Relaxed crystal structures

WFeP (Pnma), relaxed in r2SCAN:
{"group": "Pnma", "cell": {"a": 5.86, "b": 3.643, "c": 6.679}, "sites": [["W", "4c", 0.0274, 0.25, 0.1709], ["Fe", "4c", 0.1401, 0.25, 0.5644], ["P", "4c", 0.2718, 0.25, 0.8782]]}

Fe2P (Pnma), relaxed in r2SCAN:
{"group": "Pnma", "cell": {"a": 5.948, "b": 3.422, "c": 6.542}, "sites": [["Fe", "4c", 0.0226, 0.25, 0.1642], ["Fe", "4c", 0.146, 0.25, 0.5665], ["P", "4c", 0.278, 0.25, 0.8739]]}

Mn2P (Pnma), relaxed in r2SCAN:
{"group": "Pnma", "cell": {"a": 6.092, "b": 3.322, "c": 7.111}, "sites": [["Mn", "4c", 0.0369, 0.25, 0.1644], ["Mn", "4c", 0.139, 0.25, 0.5637], ["P", "4c", 0.2605, 0.25, 0.8643]]}

TcMnP (Pnma), relaxed in r2SCAN:
{"group": "Pnma", "cell": {"a": 6.329, "b": 3.799, "c": 6.942}, "sites": [["Mn", "4c", 0.0227, 0.25, 0.168], ["Tc", "4c", 0.1554, 0.25, 0.559], ["P", "4c", 0.2868, 0.25, 0.8725]]}

FeRuP (Pnma), relaxed in r2SCAN:
{"group": "Pnma", "cell": {"a": 6.286, "b": 3.588, "c": 6.916}, "sites": [["Fe", "4c", 0.0213, 0.25, 0.1505], ["Ru", "4c", 0.1496, 0.25, 0.5701], ["P", "4c", 0.2754, 0.25, 0.8747]]}

MnCuP (Pnma), relaxed in r2SCAN:
{"group": "Pnma", "cell": {"a": 6.244, "b": 3.69, "c": 7.007}, "sites": [["Mn", "4c", 0.0376, 0.25, 0.1705], ["Cu", "4c", 0.1268, 0.25, 0.5608], ["P", "4c", 0.246, 0.25, 0.8754]]}

MnBeP (Pnma), relaxed in r2SCAN:
{"group": "Pnma", "cell": {"a": 5.7, "b": 3.528, "c": 7.114}, "sites": [["Mn", "4c", 0.0269, 0.25, 0.1573], ["Be", "4c", 0.1618, 0.25, 0.5832], ["P", "4c", 0.2852, 0.25, 0.8804]]}
